Relaxed structures from a DFT study of these cases:
- O in place of one Al atom in the top plane of the Al-terminated NiAl(100) surface
- O in place of one Al atom 2.9 Å below the Al-terminated NiAl(100) surface
- O in place of one Al atom 5.7 Å below the Al-terminated NiAl(100) surface

They can include metastable forms, forms that only their symmetry keeps from distorting, and reference structures, such as a clean host or a free molecule. Many lattices were held, and may come from another functional. Learned potentials proposed many of the starting structures, and made any amorphous part.

A slab (39 Al, 32 Ni and 1 O atoms), relaxed in rev-vdW-DF2 with the first 24 atoms held:
72
Lattice="8.1419 0 0 0 8.1419 0 0 0 25" pbc="T T F"
Al 2.035 0 5.5
Al 6.106 0 5.5
Al 0 2.035 5.5
Al 4.071 2.035 5.5
Al 2.035 4.071 5.5
Al 6.106 4.071 5.5
Al 0 6.106 5.5
Al 4.071 6.106 5.5
Ni 0 0 6.939
Ni 4.071 0 6.939
Ni 2.035 2.035 6.939
Ni 6.106 2.035 6.939
Ni 0 4.071 6.939
Ni 4.071 4.071 6.939
Ni 2.035 6.106 6.939
Ni 6.106 6.106 6.939
Al 2.035 0 8.379
Al 6.106 0 8.379
Al 0 2.035 8.379
Al 4.071 2.035 8.379
Al 2.035 4.071 8.379
Al 6.106 4.071 8.379
Al 0 6.106 8.379
Al 4.071 6.106 8.379
Ni 2.032 2.038 9.836
Ni 6.114 2.029 9.839
Ni 0.002 4.071 9.839
Ni 4.065 4.079 9.839
Ni 2.027 6.113 9.832
Ni 6.106 6.108 9.839
Ni 0.007 8.133 9.833
Ni 4.073 8.138 9.836
Al 2.035 0 11.269
Al 0.005 2.02 11.269
Al 4.074 2.038 11.252
Al 2.029 4.09 11.267
Al 6.109 4.073 11.258
Al 4.055 6.111 11.269
Al 8.139 6.103 11.281
Al 6.125 8.135 11.266
Ni 4.086 0.014 12.667
Ni 6.108 2.03 12.668
Ni 2.05 2.051 12.667
Ni 8.137 4.046 12.69
Ni 4.066 4.072 12.668
Ni 2.018 6.131 12.746
Ni 6.08 6.101 12.69
Ni 0.024 8.125 12.746
Al 2.089 0.054 14.147
Al 4.078 2.042 14.141
Al 2.032 4.079 14.139
Al 6.088 4.051 14.125
Al 6.114 8.137 14.139
Al 0.02 2.013 14.156
Al 4.047 6.125 14.156
Al 8.096 6.062 14.171
Ni 6.124 2.002 15.606
Ni 8.126 4.019 15.574
Ni 4.041 4.088 15.607
Ni 1.98 6.133 15.585
Ni 6.054 6.088 15.573
Ni 0.025 8.087 15.584
Ni 4.115 0.027 15.695
Ni 2.063 2.082 15.697
Al 6.154 4.117 16.943
Al 4.152 2.114 16.995
Al 8.12 2.054 17.011
Al 1.974 4.169 16.986
Al 4.091 6.085 17.012
Al 6.204 8.076 16.985
Al 2.186 0.15 17.106
O 0.951 7.061 17.097

A slab (39 Al, 32 Ni and 1 O atoms), relaxed in rev-vdW-DF2 with the first 24 atoms held:
72
Lattice="8.1419 0 0 0 8.1419 0 0 0 25" pbc="T T F"
Al 2.035 0 5.5
Al 6.106 0 5.5
Al 0 2.035 5.5
Al 4.071 2.035 5.5
Al 2.035 4.071 5.5
Al 6.106 4.071 5.5
Al 0 6.106 5.5
Al 4.071 6.106 5.5
Ni 0 0 6.939
Ni 4.071 0 6.939
Ni 2.035 2.035 6.939
Ni 6.106 2.035 6.939
Ni 0 4.071 6.939
Ni 4.071 4.071 6.939
Ni 2.035 6.106 6.939
Ni 6.106 6.106 6.939
Al 2.035 0 8.379
Al 6.106 0 8.379
Al 0 2.035 8.379
Al 4.071 2.035 8.379
Al 2.035 4.071 8.379
Al 6.106 4.071 8.379
Al 0 6.106 8.379
Al 4.071 6.106 8.379
Ni 2.024 2.035 9.841
Ni 6.117 2.041 9.843
Ni 0.006 4.071 9.831
Ni 4.077 4.081 9.843
Ni 2.029 6.102 9.835
Ni 6.106 6.112 9.831
Ni 4.07 8.13 9.841
Ni 8.138 8.136 9.835
Al 4.075 2.039 11.236
Al 6.12 0 11.264
Al 8.14 2.025 11.272
Al 2.036 4.084 11.264
Al 6.133 4.098 11.263
Al 4.061 6.104 11.272
Al 8.137 6.101 11.274
Al 2.009 8.116 11.254
Ni 4.057 0.01 12.623
Ni 2.045 2.02 12.623
Ni 6.102 2.068 12.647
Ni 4.104 4.067 12.647
Ni 0.023 4.103 12.729
Ni 6.139 6.13 12.729
Ni 1.959 6.09 12.774
Ni 8.126 8.065 12.774
Al 2.042 0.006 14.073
Al 6.005 0.052 14.11
Al 4.06 2.024 14.116
Al 8.141 2.036 14.089
Al 2.089 3.969 14.11
Al 6.157 4.122 14.132
Al 4.073 6.105 14.09
Al 0.018 6.125 14.483
Ni 7.835 0.24 15.607
Ni 2.024 1.872 15.641
Ni 6.081 2.125 15.578
Ni 0.138 3.894 15.597
Ni 4.162 4.044 15.578
Ni 2.275 5.798 15.607
Ni 5.93 6.242 15.598
Ni 3.908 8.128 15.641
O 0.679 6.785 16.244
Al 6.265 4.226 16.887
Al 5.942 0.087 17.038
Al 4.09 2.053 16.987
Al 2.124 3.905 17.038
Al 1.859 7.964 16.973
Al 8.105 2.05 17.123
Al 4.086 6.066 17.123

A slab (39 Al, 32 Ni and 1 O atoms), relaxed in rev-vdW-DF2 with the first 24 atoms held:
72
Lattice="8.1419 0 0 0 8.1419 0 0 0 25" pbc="T T F"
Al 2.035 0 5.5
Al 6.106 0 5.5
Al 0 2.035 5.5
Al 4.071 2.035 5.5
Al 2.035 4.071 5.5
Al 6.106 4.071 5.5
Al 0 6.106 5.5
Al 4.071 6.106 5.5
Ni 0 0 6.939
Ni 4.071 0 6.939
Ni 2.035 2.035 6.939
Ni 6.106 2.035 6.939
Ni 0 4.071 6.939
Ni 4.071 4.071 6.939
Ni 2.035 6.106 6.939
Ni 6.106 6.106 6.939
Al 2.035 0 8.379
Al 6.106 0 8.379
Al 0 2.035 8.379
Al 4.071 2.035 8.379
Al 2.035 4.071 8.379
Al 6.106 4.071 8.379
Al 0 6.106 8.379
Al 4.071 6.106 8.379
Ni 2.03 2.033 9.833
Ni 6.11 2.037 9.838
Ni 4.067 4.076 9.847
Ni 8.134 4.071 9.833
Ni 2.033 6.105 9.836
Ni 6.111 6.109 9.837
Ni 0.003 8.137 9.844
Ni 4.079 8.141 9.838
Al 6.123 0.004 11.27
Al 4.069 2.04 11.262
Al 8.135 2.029 11.27
Al 2.02 4.071 11.266
Al 6.099 4.077 11.27
Al 0.004 6.101 11.277
Al 4.071 6.112 11.271
Al 2.044 8.131 11.264
Ni 4.098 0.012 12.675
Ni 2.029 2.026 12.665
Ni 6.093 2.05 12.703
Ni 4.044 4.08 12.679
Ni 8.121 4.062 12.699
Ni 2.037 6.094 12.715
Ni 6.112 6.116 12.7
Ni 0.031 8.123 12.714
Al 2.105 0.007 14.132
Al 6.136 0.009 14.146
Al 4.033 2.03 14.146
Al 1.987 4.035 14.145
Al 6.084 4.102 14.145
Al 8.136 2.037 14.156
Al 4.09 6.142 14.163
Al 8.138 6.057 14.219
Ni 3.99 4.097 15.542
Ni 0.092 8.12 15.474
Ni 6.075 2.075 15.553
Ni 2.042 6.073 15.591
Ni 4.246 0.039 15.748
Ni 8.065 3.996 15.702
Ni 6.142 6.167 15.672
Ni 1.928 2.01 15.753
Al 4.05 2.103 16.947
Al 2.075 8.061 16.91
Al 1.971 4.11 16.978
Al 6.03 4.12 16.961
Al 4.071 6.091 16.987
Al 8.06 1.989 17.119
Al 6.288 8.12 17.084
O 7.249 0.888 18.241

A slab (39 Al, 32 Ni and 1 O atoms), relaxed in rev-vdW-DF2 with the first 24 atoms held:
72
Lattice="8.1419 0 0 0 8.1419 0 0 0 25" pbc="T T F"
Al 2.035 0 5.5
Al 6.106 0 5.5
Al 0 2.035 5.5
Al 4.071 2.035 5.5
Al 2.035 4.071 5.5
Al 6.106 4.071 5.5
Al 0 6.106 5.5
Al 4.071 6.106 5.5
Ni 0 0 6.939
Ni 4.071 0 6.939
Ni 2.035 2.035 6.939
Ni 6.106 2.035 6.939
Ni 0 4.071 6.939
Ni 4.071 4.071 6.939
Ni 2.035 6.106 6.939
Ni 6.106 6.106 6.939
Al 2.035 0 8.379
Al 6.106 0 8.379
Al 0 2.035 8.379
Al 4.071 2.035 8.379
Al 2.035 4.071 8.379
Al 6.106 4.071 8.379
Al 0 6.106 8.379
Al 4.071 6.106 8.379
Ni 0 0.014 9.84
Ni 2.037 2.025 9.827
Ni 6.106 2.024 9.827
Ni 0 4.08 9.842
Ni 4.071 4.067 9.834
Ni 2.042 6.113 9.841
Ni 6.1 6.113 9.841
Ni 4.071 8.125 9.853
Al 4.072 2.02 11.244
Al 0.001 2.042 11.286
Al 2.056 4.072 11.257
Al 6.088 4.071 11.257
Al 4.071 6.086 11.283
Al 0 6.156 11.262
Al 2.032 8.128 11.281
Al 6.11 8.126 11.28
Ni 0.001 4.136 12.507
Ni 2.088 2.03 12.639
Ni 6.057 2.028 12.638
Ni 0 0.069 12.687
Ni 4.072 4.038 12.697
Ni 2.017 6.071 12.735
Ni 6.125 6.068 12.734
Ni 4.07 8.099 12.689
Al 4.075 2.015 14.094
Al 4.07 6.07 14.118
Al 1.976 0.09 14.169
Al 6.163 0.082 14.166
Al 1.907 3.985 14.205
Al 6.24 3.981 14.203
Al 0 6.226 14.16
O 0.003 3.562 14.501
Ni 4.078 4.052 15.55
Ni 2.092 6.148 15.563
Ni 6.048 6.14 15.561
Ni 4.071 8.059 15.557
Ni 8.135 8.096 15.691
Ni 5.787 1.943 15.778
Ni 2.37 1.954 15.78
Al 0.008 2.314 15.892
Ni 0.003 4.803 16.23
Al 6.075 4.048 17.003
Al 2.077 4.053 17.003
Al 4.07 6.066 17.004
Al 2.101 8.133 17.076
Al 6.038 8.122 17.079
Al 4.078 2.047 17.383
Al 0.005 6.576 17.605

A slab (39 Al, 32 Ni and 1 O atoms), relaxed in rev-vdW-DF2 with the first 24 atoms held:
72
Lattice="8.1419 0 0 0 8.1419 0 0 0 25" pbc="T T F"
Al 2.035 0 5.5
Al 6.106 0 5.5
Al 0 2.035 5.5
Al 4.071 2.035 5.5
Al 2.035 4.071 5.5
Al 6.106 4.071 5.5
Al 0 6.106 5.5
Al 4.071 6.106 5.5
Ni 0 0 6.939
Ni 4.071 0 6.939
Ni 2.035 2.035 6.939
Ni 6.106 2.035 6.939
Ni 0 4.071 6.939
Ni 4.071 4.071 6.939
Ni 2.035 6.106 6.939
Ni 6.106 6.106 6.939
Al 2.035 0 8.379
Al 6.106 0 8.379
Al 0 2.035 8.379
Al 4.071 2.035 8.379
Al 2.035 4.071 8.379
Al 6.106 4.071 8.379
Al 0 6.106 8.379
Al 4.071 6.106 8.379
Ni 0.004 0.001 9.832
Ni 2.037 2.024 9.832
Ni 6.107 2.04 9.832
Ni 4.069 4.068 9.843
Ni 8.131 4.073 9.833
Ni 2.033 6.105 9.843
Ni 6.104 6.117 9.845
Ni 4.081 8.139 9.844
Al 2.023 4.058 11.241
Al 6.131 0.026 11.273
Al 4.081 2.035 11.263
Al 8.135 2.03 11.264
Al 6.092 4.077 11.262
Al -0.001 6.116 11.264
Al 4.064 6.1 11.269
Al 2.041 8.128 11.261
Ni 2.022 2.015 12.645
Ni 8.121 4.058 12.646
Ni 0.034 0.022 12.729
Ni 4.103 0.005 12.658
Ni 6.128 2.07 12.729
Ni 4.04 4.05 12.692
Ni 2.015 6.075 12.692
Ni 6.112 6.138 12.659
Al 1.997 4.033 14.094
Al 6.074 4.131 14.134
Al 4.093 6.128 14.128
Al 2.096 8.11 14.133
Al 6.136 0.029 14.155
Al 4.055 2.015 14.155
Al 8.122 6.092 14.154
Al 8.121 2.012 14.279
O 1.025 3.057 15.434
Ni 6.001 2.162 15.598
Ni 3.993 4.117 15.554
Ni 2.081 6.028 15.553
Ni 0.129 8.035 15.6
Ni 6.068 6.196 15.682
Ni 4.162 8.102 15.682
Ni 2.314 1.639 15.883
Ni 7.75 4.35 15.88
Al 6.28 0.172 16.922
Al 1.896 3.931 16.927
Al 4.055 6.09 17.054
Al 4.165 2.042 17.178
Al 5.876 4.122 17.181
Al 0.007 6.199 17.179
Al 2.088 7.909 17.185

A slab (39 Al, 32 Ni and 1 O atoms), relaxed in rev-vdW-DF2 with the first 24 atoms held:
72
Lattice="8.1419 0 0 0 8.1419 0 0 0 25" pbc="T T F"
Al 2.035 0 5.5
Al 6.106 0 5.5
Al 0 2.035 5.5
Al 4.071 2.035 5.5
Al 2.035 4.071 5.5
Al 6.106 4.071 5.5
Al 0 6.106 5.5
Al 4.071 6.106 5.5
Ni 0 0 6.939
Ni 4.071 0 6.939
Ni 2.035 2.035 6.939
Ni 6.106 2.035 6.939
Ni 0 4.071 6.939
Ni 4.071 4.071 6.939
Ni 2.035 6.106 6.939
Ni 6.106 6.106 6.939
Al 2.035 0 8.379
Al 6.106 0 8.379
Al 0 2.035 8.379
Al 4.071 2.035 8.379
Al 2.035 4.071 8.379
Al 6.106 4.071 8.379
Al 0 6.106 8.379
Al 4.071 6.106 8.379
Ni 4.058 0.061 9.815
Ni 2.035 2.032 9.849
Ni 6.103 2.024 9.817
Ni 4.074 4.071 9.832
Ni 8.138 4.07 9.849
Ni 2.035 6.11 9.832
Ni 6.167 6.094 9.815
Ni 8.13 8.138 9.817
Al 1.998 0.001 11.266
Al 4.101 2.048 11.27
Al 8.089 1.982 11.266
Al 2.007 4.042 11.267
Al 6.108 4.035 11.266
Al 3.957 5.992 11.272
Al 0.013 6.136 11.269
O 5.22 7.258 11.273
Ni 4.063 0.059 12.73
Ni 2.035 2.032 12.683
Ni 6.103 2.035 12.717
Ni 4.069 4.069 12.71
Ni 8.139 4.07 12.683
Ni 2.033 6.104 12.71
Ni 6.165 6.101 12.729
Ni 8.139 8.139 12.717
Al 2.04 0.003 14.14
Al 6.127 0.023 14.141
Al 0.004 2.04 14.149
Al 6.11 4.079 14.14
Al 4.067 2.035 14.16
Al 2.024 4.058 14.157
Al 4.06 6.096 14.171
Al 8.141 6.103 14.159
Ni 0.016 0.002 15.643
Ni 6.108 2.056 15.643
Ni 6.097 6.129 15.633
Ni 4.089 8.134 15.633
Ni 2.03 2.027 15.664
Ni 4.069 4.061 15.651
Ni 8.135 4.066 15.664
Ni 2.025 6.103 15.651
Al 6.117 0.015 17.018
Al 4.076 2.022 17.015
Al 8.131 2.025 17.023
Al 2.037 4.071 17.013
Al 6.101 4.092 17.008
Al 4.07 6.107 17.021
Al 8.127 6.112 17.014
Al 2.052 8.134 17.008

A slab (39 Al, 32 Ni and 1 O atoms), relaxed in rev-vdW-DF2 with the first 24 atoms held:
72
Lattice="8.1419 0 0 0 8.1419 0 0 0 25" pbc="T T F"
Al 2.035 0 5.5
Al 6.106 0 5.5
Al 0 2.035 5.5
Al 4.071 2.035 5.5
Al 2.035 4.071 5.5
Al 6.106 4.071 5.5
Al 0 6.106 5.5
Al 4.071 6.106 5.5
Ni 0 0 6.939
Ni 4.071 0 6.939
Ni 2.035 2.035 6.939
Ni 6.106 2.035 6.939
Ni 0 4.071 6.939
Ni 4.071 4.071 6.939
Ni 2.035 6.106 6.939
Ni 6.106 6.106 6.939
Al 2.035 0 8.379
Al 6.106 0 8.379
Al 0 2.035 8.379
Al 4.071 2.035 8.379
Al 2.035 4.071 8.379
Al 6.106 4.071 8.379
Al 0 6.106 8.379
Al 4.071 6.106 8.379
Ni 4.076 0 9.821
Ni 8.137 0 9.821
Ni 2.036 2.032 9.824
Ni 6.106 2.031 9.821
Ni 4.074 4.071 9.824
Ni 8.138 4.071 9.824
Ni 2.036 6.11 9.824
Ni 6.106 6.111 9.821
Al 4.084 2.023 11.228
Al 8.129 2.023 11.228
Al 2.036 4.071 11.245
Al 4.083 6.119 11.228
Al 8.129 6.119 11.228
Al 2.036 0 11.251
Al 6.106 4.071 11.25
O 6.107 0.001 12.525
Ni 0.044 0 12.654
Ni 4.027 0 12.654
Ni 2.036 2.053 12.667
Ni 6.106 2.08 12.654
Ni 0.017 4.071 12.667
Ni 4.054 4.071 12.667
Ni 2.035 6.089 12.667
Ni 6.106 6.064 12.654
Al 2.035 0 14.113
Al 0.025 2.059 14.15
Al 2.036 4.071 14.147
Al 6.106 4.073 14.113
Al 4.047 2.06 14.15
Al 0.024 6.083 14.15
Al 4.047 6.083 14.15
Al 6.107 0.001 14.312
Ni 0.007 0 15.602
Ni 4.063 0.001 15.601
Ni 6.107 2.045 15.599
Ni 6.106 6.101 15.603
Ni 2.036 2.026 15.661
Ni 4.08 4.072 15.661
Ni 8.133 4.071 15.66
Ni 2.036 6.115 15.661
Al 2.035 0.001 17.012
Al 4.086 2.022 17.01
Al 8.127 2.022 17.009
Al 2.036 4.071 16.993
Al 6.107 4.072 17.011
Al 4.084 6.121 17.01
Al 8.128 6.121 17.01
Al 6.106 0.002 17.07
